Relaxed point defects in CsRbSn2P2 (P21/m)

Each is one defect in a periodic cell, named by the atoms that it adds and removes. Nearby atoms may have rearranged, and its site needn't be the most stable one. Unless it was free, the lattice is the bulk crystal's, which may come from another functional.

P in place of one Sn atom (Cs8P17Rb8Sn15, charge +1), loosely relaxed in r2SCAN:
48
Lattice="8.1206 -7.9793 -0.0748 8.1206 7.9793 -0.0748 -0.2269 0 12.8331" pbc="T T T"
Sn 13.604 -1.008 0.332
Sn 5.484 -4.985 0.409
Sn 5.544 -1.019 0.387
Sn 5.55 2.999 0.382
P 11.062 -1.08 1.104
P 2.973 -0.787 1.077
P 2.981 2.772 1.077
P 11.062 3.064 1.105
Cs 8.279 -6.985 2.536
Cs 8.332 -3.023 2.538
Cs 8.33 5.01 2.536
Cs 8.334 0.993 2.566
Rb 12.325 -3.008 3.728
Rb 12.307 0.994 3.695
Rb 4.203 -2.98 3.805
Rb 4.17 0.994 3.935
P 14.927 -0.999 5.108
P 6.806 -4.992 5.185
P 6.82 -1.005 5.185
P 6.819 2.991 5.184
Sn 9.407 -4.979 5.799
Sn 9.423 -1.005 5.812
Sn 9.422 2.998 5.81
Sn 1.286 -1.006 5.871
Sn 14.72 0.993 6.822
Sn 6.586 -2.999 6.895
Sn 6.607 0.994 6.892
Sn 6.587 4.99 6.893
P 9.183 -2.997 7.52
P 9.199 0.998 7.513
P 9.184 4.994 7.517
P 1.088 0.997 7.574
Rb 11.847 -0.994 8.847
Rb 11.847 2.979 8.844
Rb 3.712 -1.027 8.875
Rb 3.712 3.012 8.878
Cs 7.702 -0.999 10.136
Cs 7.706 2.996 10.13
Cs 7.743 -5.036 10.204
Cs 7.75 7.033 10.212
P 4.934 -2.989 11.539
P 13.012 0.995 11.486
P 4.938 4.972 11.538
P 4.626 0.99 11.644
Sn 10.519 -3.059 12.196
Sn 10.516 5.042 12.198
Sn 10.481 0.992 12.271
P 2.578 0.993 12.552

Cs in place of one P atom (Cs9P15Rb8Sn16, charge +2), loosely relaxed in r2SCAN:
48
Lattice="8.1206 -7.9793 -0.0748 8.1206 7.9793 -0.0748 -0.2269 0 12.8331" pbc="T T T"
Sn 5.412 -0.841 0.4
Sn 5.415 2.831 0.399
Sn 13.495 -0.907 0.512
Sn 5.382 -5.085 0.583
P 11 -4.973 1.131
P 10.915 -1.01 1.082
P 10.921 2.992 1.082
P 2.874 -1.022 1.197
Cs 8.134 -2.936 2.249
Cs 8.135 4.922 2.247
Cs 8.26 -6.986 2.456
Cs 8.281 0.995 2.668
Rb 4.131 -2.992 3.713
Rb 12.245 -2.998 3.653
Rb 12.217 0.994 3.732
Rb 4.215 0.993 3.75
P 14.873 -1.017 4.943
P 6.75 -4.975 5.016
P 6.79 -1.068 5.29
P 6.79 3.058 5.292
Sn 9.284 -5.004 5.553
Sn 1.166 -0.989 5.626
Sn 9.398 -1.133 5.775
Sn 9.397 3.129 5.774
Sn 15.076 0.995 6.604
Sn 6.638 -3.151 6.905
Sn 6.633 5.14 6.909
Sn 6.61 0.995 6.955
P 9.237 0.997 7.418
P 9.245 -3.247 7.511
P 9.24 5.239 7.513
Cs 2.027 0.991 8.718
Rb 11.781 -0.925 8.938
Rb 11.774 2.921 8.944
Rb 4.253 -1.513 9.009
Rb 4.246 3.506 9.01
Cs 7.824 -0.992 10.171
Cs 7.819 2.978 10.172
Cs 7.574 -4.897 10.406
Cs 7.58 6.884 10.423
P 4.737 0.995 11.354
P 13.046 0.994 11.524
P 5.101 -3.028 11.751
P 5.099 5.018 11.752
Sn 10.618 -3.018 12.196
Sn 10.468 0.993 12.218
Sn 10.62 4.997 12.193
Sn 2.281 0.997 12.411

Cs in place of one P atom (Cs9P15Rb8Sn16, charge -2), relaxed in r2SCAN:
48
Lattice="8.1206 -7.9793 -0.0748 8.1206 7.9793 -0.0748 -0.2269 0 12.8331" pbc="T T T"
Sn 13.67 -1.186 0.326
Sn 5.565 -4.798 0.379
Sn 5.58 -1.655 0.993
P 11.127 -1.074 1.014
P 11.147 3.055 1.023
Sn 5.613 3.652 0.984
P 3.02 -0.918 1.097
P 3.053 2.916 1.115
Cs 8.312 0.997 2.368
Cs 8.234 -6.994 2.483
Cs 8.505 -3.081 2.532
Cs 8.521 5.06 2.554
Rb 12.364 0.981 3.422
Rb 4.268 0.982 3.602
Rb 12.179 -2.963 3.89
Rb 4.07 -3.046 3.973
P 6.754 -4.977 5.142
P 14.871 -1.028 5.072
P 6.67 -0.954 5.353
P 6.673 2.934 5.352
Sn 9.351 -5.059 5.723
Sn 1.226 -0.943 5.808
Sn 9.32 -0.935 5.762
Sn 9.32 2.928 5.776
Sn 14.592 0.99 6.749
Sn 6.547 -3.051 6.939
Sn 6.535 5.028 6.942
Sn 6.549 0.994 7.107
P 9.177 -3.01 7.384
P 9.166 4.999 7.407
P 0.944 0.994 7.548
P 9.191 0.992 7.547
Rb 3.557 -1.087 8.773
Rb 3.533 3.073 8.807
Rb 11.842 -1.026 8.955
Rb 11.83 3.025 8.953
Cs 7.603 -5.05 10.192
Cs 7.993 -1.209 10.163
Cs 7.976 3.197 10.158
Cs 7.624 7.047 10.222
P 12.983 1.009 11.402
P 4.999 -2.786 11.467
Cs 5.294 0.993 11.546
P 5.007 4.804 11.474
Sn 10.583 -3.141 12.174
Sn 10.546 0.995 12.198
Sn 10.578 5.112 12.177
Sn 1.923 1.019 12.349

Cs in place of one P atom (Cs9P15Rb8Sn16, charge -1, atomic moments summing to 0.4 μB), relaxed in r2SCAN:
48
Lattice="8.1206 -7.9793 -0.0748 8.1206 7.9793 -0.0748 -0.2269 0 12.8331" pbc="T T T"
Sn 13.647 -1.156 0.304
Sn 5.553 -4.825 0.378
Sn 5.539 -1.63 0.972
P 11.104 -1.069 1.017
P 11.131 3.059 1.028
Sn 5.576 3.622 0.955
P 3.005 -0.897 1.105
P 3.04 2.904 1.132
Cs 8.319 0.993 2.426
Cs 8.238 -6.99 2.52
Cs 8.485 -3.085 2.542
Cs 8.505 5.065 2.56
Rb 12.36 0.987 3.46
Rb 4.234 0.981 3.659
Rb 12.189 -2.961 3.889
Rb 4.071 -3.045 3.98
P 14.874 -1.026 5.08
P 6.754 -4.976 5.153
P 6.691 -0.957 5.323
P 6.691 2.936 5.325
Sn 9.349 -5.049 5.734
Sn 1.226 -0.947 5.812
Sn 9.33 -0.945 5.768
Sn 9.329 2.932 5.775
Sn 14.601 0.991 6.76
Sn 6.551 -3.036 6.932
Sn 6.548 5.016 6.935
Sn 6.566 0.989 7.079
P 9.174 -3.007 7.405
P 9.171 4.996 7.413
P 9.2 0.992 7.543
P 0.954 0.993 7.55
Rb 3.559 -1.103 8.749
Rb 3.543 3.086 8.77
Rb 11.856 -1.009 8.934
Rb 11.845 2.999 8.941
Cs 8.016 -1.196 10.147
Cs 7.996 3.188 10.139
Cs 7.632 -5.04 10.17
Cs 7.656 7.038 10.203
Cs 5.234 0.987 11.447
P 5.016 -2.799 11.467
P 13.02 0.997 11.471
P 5.01 4.802 11.466
Sn 10.578 -3.141 12.186
Sn 10.541 1 12.217
Sn 10.586 5.115 12.183
Sn 1.887 1.027 12.37

Cs in place of one Sn atom (Cs9P16Rb8Sn15, charge -1), loosely relaxed in r2SCAN:
48
Lattice="8.1206 -7.9793 -0.0748 8.1206 7.9793 -0.0748 -0.2269 0 12.8331" pbc="T T T"
Sn 5.602 -0.954 0.253
Sn 13.638 -0.953 0.334
Sn 5.602 2.946 0.251
Sn 5.518 -5.039 0.412
P 11.114 2.992 1.149
P 3.131 -0.991 1.22
P 11.116 -1.002 1.151
P 3.131 2.978 1.219
Cs 8.343 -3.073 2.4
Cs 8.342 5.053 2.4
Cs 8.381 -6.986 2.59
Cs 8.334 0.994 2.608
Rb 4.36 0.995 3.704
Rb 12.263 -2.948 3.822
Rb 12.255 0.995 3.839
Rb 4.141 -3.044 3.898
P 6.841 -1.21 4.925
P 6.84 3.193 4.926
P 14.911 -0.949 5.149
P 6.792 -5.048 5.224
Sn 9.412 -4.957 5.798
Sn 9.304 -0.899 5.839
Sn 9.306 2.883 5.835
Sn 1.289 -1.035 5.877
Sn 6.584 -2.936 6.791
Sn 6.586 4.919 6.792
Sn 14.797 0.992 6.861
Cs 5.88 0.992 7.268
P 9.167 -2.981 7.512
P 9.169 4.966 7.51
P 1.188 0.996 7.582
P 9.252 0.995 7.628
Rb 11.91 -0.979 8.676
Rb 11.907 2.967 8.679
Rb 3.418 -1.196 9.191
Rb 3.419 3.181 9.192
Cs 7.643 -5.002 10.106
Cs 7.642 6.99 10.106
Cs 7.837 -1.059 10.191
Cs 7.838 3.05 10.192
P 4.898 0.995 11.323
P 13.018 0.995 11.441
P 4.986 -3.054 11.524
P 4.982 5.043 11.519
Sn 10.594 -3.011 12.312
Sn 10.504 0.994 12.292
Sn 10.596 5.001 12.31
Sn 2.426 0.993 12.388

Rb in place of one P atom (Cs8P15Rb9Sn16, charge +2), relaxed in r2SCAN:
48
Lattice="8.1206 -7.9793 -0.0748 8.1206 7.9793 -0.0748 -0.2269 0 12.8331" pbc="T T T"
Sn 13.543 -1.283 0.419
Sn 5.42 -4.679 0.481
Sn 5.248 -1.034 0.773
Sn 5.246 3.004 0.772
P 10.981 -1.049 0.98
P 10.988 3.035 0.985
P 10.845 -4.968 1.272
P 2.731 -1.016 1.357
Cs 8.007 -6.981 2.348
Cs 8.267 0.996 2.523
Cs 8.233 -2.919 2.64
Cs 8.224 4.912 2.619
Rb 12.232 0.994 3.602
Rb 12.174 -2.948 3.888
Rb 4.104 0.997 3.867
Rb 4.056 -3.045 3.958
P 14.854 -0.99 5.093
P 6.738 -5.002 5.17
P 6.683 -0.977 5.322
P 6.685 2.97 5.317
Sn 9.357 -5.067 5.643
Sn 1.228 -0.922 5.721
Sn 9.352 -0.946 5.736
Sn 9.353 2.948 5.736
Sn 14.682 0.993 6.815
Sn 6.647 -3.066 6.941
Sn 6.637 5.055 6.941
Sn 6.656 1 7.032
P 9.28 -3.023 7.336
P 9.27 5.018 7.343
P 1.069 0.999 7.519
P 9.285 1 7.505
Rb 3.726 -1.174 8.399
Rb 3.708 3.168 8.449
Rb 12 -0.965 8.993
Rb 11.992 2.961 8.99
Cs 8.193 -1.248 9.99
Cs 8.179 3.241 10.001
Cs 7.798 -5.04 10.17
Cs 7.803 7.039 10.168
Rb 5.6 0.978 10.675
P 4.928 -2.614 11.496
P 4.958 4.618 11.518
P 13.378 1.002 11.77
Sn 10.743 0.995 12.127
Sn 10.508 -3.127 12.194
Sn 10.488 5.119 12.208
Sn 2.658 0.996 12.543

Rb in place of one P atom (Cs8P15Rb9Sn16, charge -2), relaxed in r2SCAN:
48
Lattice="8.1206 -7.9793 -0.0748 8.1206 7.9793 -0.0748 -0.2269 0 12.8331" pbc="T T T"
Sn 13.578 -0.873 0.441
Sn 5.484 -5.077 0.496
Sn 5.316 -0.95 0.538
Sn 5.346 2.899 0.545
P 10.824 -5.07 0.791
P 2.653 -0.944 0.795
P 11.055 -1.036 1.204
P 11.077 3.03 1.192
Cs 8.182 4.893 2.084
Cs 8.216 -2.919 2.26
Cs 8.381 -6.99 2.75
Cs 8.289 1.005 2.825
Rb 12.473 -2.94 3.732
Rb 4.347 -3.049 3.807
Rb 12.275 1.003 3.829
Rb 4.187 1.001 3.913
P 14.999 -0.932 5.216
Sn 9.465 6.336 5.219
P 6.958 -5.048 5.287
P 6.862 -1.072 5.291
P 6.88 3.086 5.305
Sn 9.569 -4.455 5.367
Sn 9.492 3.228 5.803
Sn 9.467 -1.122 5.879
Sn 14.236 1.026 6.848
Sn 6.617 1 6.939
Sn 6.671 -3.117 6.981
Sn 6.668 5.129 7.007
P 9.13 1.034 7.549
P 9.27 -3.132 7.603
Rb 1.357 0.856 7.642
P 9.284 5.217 7.595
Rb 11.783 -0.938 8.835
Rb 11.739 2.961 8.812
Rb 4.064 -1.208 8.956
Rb 3.977 3.223 8.965
Cs 7.8 -1.013 10.111
Cs 7.752 2.998 10.071
Cs 7.634 -4.899 10.364
Cs 7.651 6.892 10.466
P 12.918 1.006 11.487
P 5.126 0.984 11.579
P 5.069 -2.985 11.695
P 5.079 4.977 11.743
Sn 2.501 1.014 11.878
Sn 10.586 -2.873 12.142
Sn 10.596 4.828 12.094
Sn 10.411 0.997 12.393

Rb in place of one P atom (Cs8P15Rb9Sn16, charge +1, atomic moments summing to 0.5 μB), loosely relaxed in r2SCAN:
48
Lattice="8.1206 -7.9793 -0.0748 8.1206 7.9793 -0.0748 -0.2269 0 12.8331" pbc="T T T"
Sn 5.502 -4.743 0.387
Sn 13.561 -1.023 0.39
Sn 5.157 2.923 0.617
Sn 5.494 -1.502 0.851
P 11.073 3.106 1.012
P 10.978 -0.957 1.056
P 10.775 -4.848 1.232
P 2.987 -0.875 1.15
Cs 8.178 -6.98 2.433
Cs 8.253 1.009 2.494
Cs 8.202 4.966 2.46
Cs 8.317 -2.936 2.748
Rb 12.27 1.014 3.627
Rb 12.25 -2.957 3.764
Rb 4.147 1.016 3.804
Rb 4.078 -3.025 3.92
P 14.862 -1.009 5.104
P 6.784 -5.02 5.175
P 6.712 -0.956 5.334
P 6.732 2.957 5.288
Sn 9.41 -5.096 5.672
Sn 1.219 -0.967 5.759
Sn 9.366 -0.92 5.76
Sn 9.366 2.96 5.766
Sn 14.692 0.984 6.821
Sn 6.65 -3.065 6.921
Sn 6.573 5.009 6.924
Sn 6.593 1.024 7.049
P 9.287 -3.044 7.321
P 9.198 5.005 7.401
P 1.072 0.978 7.538
P 9.219 1.014 7.538
Rb 3.661 -1.198 8.456
Rb 11.977 -1.003 8.891
Rb 11.903 2.934 8.934
Rb 3.575 3.145 8.878
Cs 8.243 -1.281 9.936
Cs 7.994 3.236 10.086
Cs 7.717 -5.048 10.217
Cs 7.746 7.064 10.204
Rb 5.607 0.593 10.877
P 4.997 -2.806 11.401
P 13.092 0.979 11.514
P 5.042 4.857 11.647
Sn 10.567 -2.98 12.222
Sn 10.538 1.056 12.189
Sn 10.564 5.139 12.17
Sn 2.557 1.228 12.408

Rb in place of one Sn atom (Cs8P16Rb9Sn15, charge -1), loosely relaxed in r2SCAN:
48
Lattice="8.1206 -7.9793 -0.0748 8.1206 7.9793 -0.0748 -0.2269 0 12.8331" pbc="T T T"
Sn 13.583 -1.047 0.412
Sn 5.353 -0.865 0.383
Sn 5.356 2.852 0.383
Sn 5.464 -4.939 0.485
P 10.979 -0.933 0.998
P 10.983 2.921 1.003
P 11.058 -4.795 1.321
P 2.934 -1.197 1.396
Cs 8.284 -2.96 2.465
Cs 8.28 0.995 2.459
Cs 8.278 4.945 2.462
Cs 8.391 -6.983 2.621
Rb 4.251 0.992 3.642
Rb 12.37 0.993 3.603
Rb 12.371 -2.896 3.74
Rb 4.253 -3.096 3.81
P 6.893 -5.006 5.229
P 6.849 -1.001 5.158
P 15.015 -0.989 5.154
P 6.85 2.985 5.155
Sn 9.456 -0.991 5.754
Sn 9.458 2.979 5.751
Sn 9.475 -5.035 5.917
Sn 1.357 -0.954 5.99
Sn 14.679 0.993 6.85
Sn 6.628 -2.966 6.876
Sn 6.623 0.994 6.87
Sn 6.631 4.95 6.875
P 9.224 -2.945 7.508
P 9.227 0.996 7.459
P 9.226 4.935 7.505
P 1.023 0.995 7.779
Rb 3.82 -1.055 8.905
Rb 3.818 3.044 8.906
Rb 11.735 -0.975 9.023
Rb 11.733 2.964 9.02
Cs 7.558 -4.811 10.025
Cs 7.562 6.802 10.027
Cs 7.769 -0.959 10.287
Cs 7.765 2.952 10.283
P 4.97 0.994 11.393
P 13.319 0.996 11.546
P 4.969 -2.986 11.573
P 4.973 4.978 11.577
Rb 1.809 0.996 12.012
Sn 10.678 0.997 12.104
Sn 10.535 -3.075 12.287
Sn 10.531 5.059 12.289

Sn in place of one P atom (Cs8P15Rb8Sn17, charge -1), relaxed in r2SCAN:
48
Lattice="8.1206 -7.9793 -0.0748 8.1206 7.9793 -0.0748 -0.2269 0 12.8331" pbc="T T T"
Sn 5.504 -5.038 0.441
Sn 5.491 -0.955 0.422
Sn 13.624 -0.947 0.366
Sn 5.491 2.948 0.423
P 11.08 -4.992 1.134
P 11.075 -0.988 1.139
P 11.075 2.981 1.138
P 2.961 -0.997 1.212
Cs 8.253 -2.97 2.435
Cs 8.253 4.961 2.435
Cs 8.311 0.996 2.575
Cs 8.361 -6.984 2.659
Rb 12.309 -2.968 3.688
Rb 4.185 -3.02 3.768
Rb 12.333 0.996 3.79
Rb 4.07 0.997 3.97
P 6.809 -4.953 5.149
P 14.926 -1.035 5.077
P 6.791 -0.989 5.18
P 6.795 2.977 5.18
Sn 9.443 -4.73 5.599
Sn 1.322 -1.257 5.672
Sn 9.402 2.925 5.85
Sn 9.397 -0.932 5.85
Sn 14.663 0.997 6.77
Sn 6.597 -2.995 6.876
Sn 6.552 0.995 6.909
Sn 6.599 4.983 6.876
P 9.195 -2.937 7.502
Sn 1.339 0.996 7.498
P 9.199 4.931 7.501
P 9.131 0.998 7.622
Rb 11.819 -0.98 8.855
Rb 11.819 2.973 8.86
Rb 3.805 -1.114 8.974
Rb 3.803 3.11 8.977
Cs 7.704 -4.985 10.135
Cs 7.703 6.977 10.128
Cs 7.706 -1.007 10.185
Cs 7.705 3 10.184
P 4.885 0.997 11.522
P 13.034 0.996 11.46
P 4.983 -3.014 11.604
P 4.984 5.007 11.604
Sn 10.552 -2.991 12.269
Sn 2.345 0.993 12.347
Sn 10.498 0.997 12.273
Sn 10.552 4.985 12.27

Sn in place of one Cs atom (Cs7P16Rb8Sn17, charge +1), relaxed in r2SCAN:
48
Lattice="8.1206 -7.9793 -0.0748 8.1206 7.9793 -0.0748 -0.2269 0 12.8331" pbc="T T T"
Sn 5.601 -0.952 0.428
Sn 5.6 2.945 0.439
Sn 5.52 -5.097 0.526
Sn 13.637 -0.871 0.462
P 11.16 -4.956 1.049
P 3.043 -1.027 1.121
P 11.091 -1.026 1.13
P 11.093 3.023 1.126
Cs 8.351 -3.148 2.414
Cs 8.354 5.136 2.416
Cs 8.269 0.997 2.537
Sn 7.551 -6.984 3.152
Rb 12.278 -3.029 3.735
Rb 3.913 0.997 3.685
Rb 4.166 -2.956 3.801
Rb 12.04 0.996 3.766
P 6.691 -5.147 5.037
P 14.823 -0.846 4.961
P 6.782 -0.981 5.153
P 6.779 2.97 5.156
Sn 9.329 -5.037 5.7
Sn 9.389 -1.005 5.749
Sn 9.389 2.999 5.749
Sn 1.217 -0.957 5.784
Sn 6.616 -3.002 6.783
Sn 14.669 0.992 6.829
Sn 6.611 4.993 6.786
Sn 6.573 0.993 6.906
P 9.148 -3.018 7.435
P 9.142 5.007 7.442
P 1.059 0.998 7.509
P 9.204 0.997 7.466
Rb 11.837 -1.026 8.895
Rb 11.839 3.015 8.889
Rb 3.699 -1.004 9.015
Rb 3.698 2.999 9.003
Cs 7.815 -5.009 10.179
Cs 7.811 -0.983 10.177
Cs 7.809 2.981 10.181
Cs 7.812 7.006 10.179
P 5.012 1.002 11.504
P 13.127 1 11.523
P 5.209 -3.06 11.654
P 5.223 5.062 11.678
Sn 10.757 -2.971 12.189
Sn 10.746 4.969 12.186
Sn 2.443 0.999 12.316
Sn 10.583 0.999 12.319

Sn in place of one Rb atom (Cs8P16Rb7Sn17, charge +1), loosely relaxed in r2SCAN:
48
Lattice="8.1206 -7.9793 -0.0748 8.1206 7.9793 -0.0748 -0.2269 0 12.8331" pbc="T T T"
Sn 5.414 -4.978 0.424
Sn 5.595 -0.998 0.352
Sn 13.529 -1.014 0.355
Sn 5.597 2.98 0.363
P 10.96 -0.992 1.054
P 10.971 2.958 1.068
P 3.161 -0.838 1.517
P 3.161 2.797 1.526
Cs 8.114 -6.978 2.46
Cs 8.326 -3.022 2.538
Cs 8.325 5.015 2.532
Cs 8.195 0.994 2.56
Sn 3.791 0.964 3.438
Rb 12.262 0.977 3.685
Rb 12.328 -3.072 3.878
Rb 4.204 -2.954 3.948
P 6.861 -1.021 5.149
P 14.947 -0.988 5.09
P 6.88 3.022 5.138
P 6.811 -4.987 5.183
Sn 9.404 -5.047 5.782
Sn 9.45 -0.962 5.792
Sn 1.297 -0.907 5.839
Sn 9.465 2.95 5.777
Sn 6.529 1.008 6.785
Sn 14.735 0.994 6.786
Sn 6.665 -2.98 6.884
Sn 6.701 4.987 6.867
P 9.303 5.013 7.437
P 9.264 -3.007 7.472
P 9.144 1.002 7.509
P 1.087 1.001 7.594
Rb 11.861 -0.974 8.777
Rb 11.867 2.966 8.764
Rb 3.751 -0.977 8.893
Rb 3.748 2.982 8.888
Cs 7.753 -1.011 10.132
Cs 7.756 3.01 10.122
Cs 7.692 -4.987 10.156
Cs 7.7 6.974 10.163
P 4.839 -3.01 11.537
P 12.967 -2.984 11.471
P 4.927 0.998 11.522
P 13.093 0.993 11.478
Sn 10.519 0.992 12.128
Sn 10.555 -3.139 12.424
Sn 10.552 5.099 12.43
Sn 2.452 0.988 12.511
